Relaxed point defects in Hf2Ti2N3 (C2/m)

Each is one defect in a periodic cell, named by the atoms that it adds and removes. Nearby atoms may have rearranged, and its site needn't be the most stable one. Unless it was free, the lattice is the bulk crystal's, which may come from another functional.

O in place of one N atom (Hf18N26OTi18), relaxed in r2SCAN:
63
Lattice="0 -9.4113 0 -6.6667 4.7057 5.1063 -9.1631 0 -5.035" pbc="T T T"
Ti -8.154 -6.28 -3.231
Ti -8.154 -3.132 -3.231
Ti -8.135 0 -3.19
Ti -6.285 -7.844 -1.781
Ti -6.29 -4.706 -1.78
Ti -6.285 -1.567 -1.781
Ti -11.574 0 -1.751
Ti -11.563 -6.27 -1.749
Ti -11.563 -3.141 -1.749
N -2.301 -7.844 -1.227
N -7.597 -6.275 -1.218
N -12.882 -4.706 -1.193
N -2.315 -4.706 -1.241
N -7.597 -3.136 -1.218
N -12.874 -1.573 -1.19
N -2.301 -1.568 -1.227
N -7.602 0 -1.216
N -12.874 1.573 -1.19
Hf -3.837 -6.277 -0.782
Hf -14.377 -3.109 -0.76
Hf -3.837 -3.135 -0.782
Hf -3.83 0 -0.771
Hf -14.377 3.109 -0.76
Hf -9.117 -4.706 -0.733
Hf -9.123 -1.572 -0.738
Hf -14.4 0 -0.719
Hf -9.123 1.572 -0.738
N -5.273 -7.843 0.022
N 0 -6.29 0
N -5.273 -4.706 0.019
N -10.557 -3.137 0.049
N 0 -3.122 0
N -5.273 -1.569 0.022
O 0 0 0
N -10.557 3.137 0.049
N -10.557 0 0.052
Hf -1.452 -7.815 0.831
Hf -6.706 -6.278 0.809
Hf -12 -4.706 0.842
Hf -1.43 -4.706 0.79
Hf -6.706 -3.133 0.809
Hf -1.452 -1.596 0.831
Hf -6.712 0 0.804
Hf -11.993 -1.571 0.853
Hf -11.993 1.571 0.853
N -2.956 -6.278 1.261
N -8.228 -4.706 1.288
N -13.529 -3.138 1.298
N -2.956 -3.133 1.261
N -8.233 -1.57 1.289
N -13.515 0 1.312
N -2.947 0 1.264
N -8.233 1.57 1.289
N -13.529 3.138 1.298
Ti -4.256 -4.706 1.823
Ti -4.267 -1.564 1.821
Ti -4.267 1.564 1.821
Ti -9.545 -3.138 1.852
Ti -9.54 0 1.851
Ti -9.545 3.138 1.852
Ti -7.695 -4.706 3.261
Ti -7.676 -1.574 3.303
Ti -7.676 1.574 3.303

One N vacancy (Hf18N26Ti18), relaxed in r2SCAN:
62
Lattice="0 -9.4113 0 -6.6667 4.7057 5.1063 -9.1631 0 -5.035" pbc="T T T"
N -9.152 0 -4.993
Ti -8.147 -6.286 -3.224
Ti -8.147 -3.125 -3.224
Ti -8.149 0 -3.159
Ti -6.264 -7.75 -1.792
Ti -11.571 -6.276 -1.756
Ti -6.267 -4.706 -1.791
Ti -11.571 -3.136 -1.756
Ti -6.264 -1.661 -1.792
Ti -11.546 0 -1.755
N -2.319 -7.846 -1.247
N -7.595 -6.251 -1.224
N -12.874 -4.706 -1.188
N -2.309 -4.706 -1.245
N -7.595 -3.161 -1.224
N -12.881 -1.567 -1.197
N -2.319 -1.565 -1.247
N -12.881 1.567 -1.197
Hf -3.846 -6.269 -0.787
Hf -3.846 -3.142 -0.787
Hf -3.853 0 -0.755
Hf -9.116 -4.706 -0.739
Hf -14.391 -3.146 -0.688
Hf -9.15 -1.584 -0.738
Hf -14.392 0 -0.713
Hf -9.15 1.584 -0.738
Hf -14.391 3.146 -0.688
N -5.283 -7.845 0.008
N -10.552 -6.271 0.042
N -5.273 -4.706 0.028
N -10.552 -3.14 0.042
N -5.283 -1.567 0.008
N -10.559 0 0.054
Hf -1.449 -7.838 0.78
Hf -6.719 -6.284 0.794
Hf -1.437 -4.706 0.79
Hf -6.719 -3.128 0.794
Hf -11.972 -1.554 0.833
Hf -1.449 -1.574 0.78
Hf -11.972 1.554 0.833
Hf -11.996 -4.706 0.85
Hf -6.693 0 0.872
N -2.96 -6.269 1.263
N -8.231 -4.706 1.294
N -13.503 -3.131 1.323
N -2.96 -3.143 1.263
N -8.229 -1.574 1.282
N -13.515 0 1.319
N -2.96 0 1.267
N -8.229 1.574 1.282
N -13.503 3.131 1.323
Ti -4.267 -4.706 1.822
Ti -4.271 -1.56 1.827
Ti -9.514 0 1.826
Ti -4.271 1.56 1.827
Ti -9.537 -3.133 1.85
Ti -9.537 3.133 1.85
Ti -7.672 -4.706 3.311
Ti -7.673 -1.566 3.295
Ti -7.673 1.566 3.295
N -6.664 -1.569 5.105
N -6.664 1.569 5.105
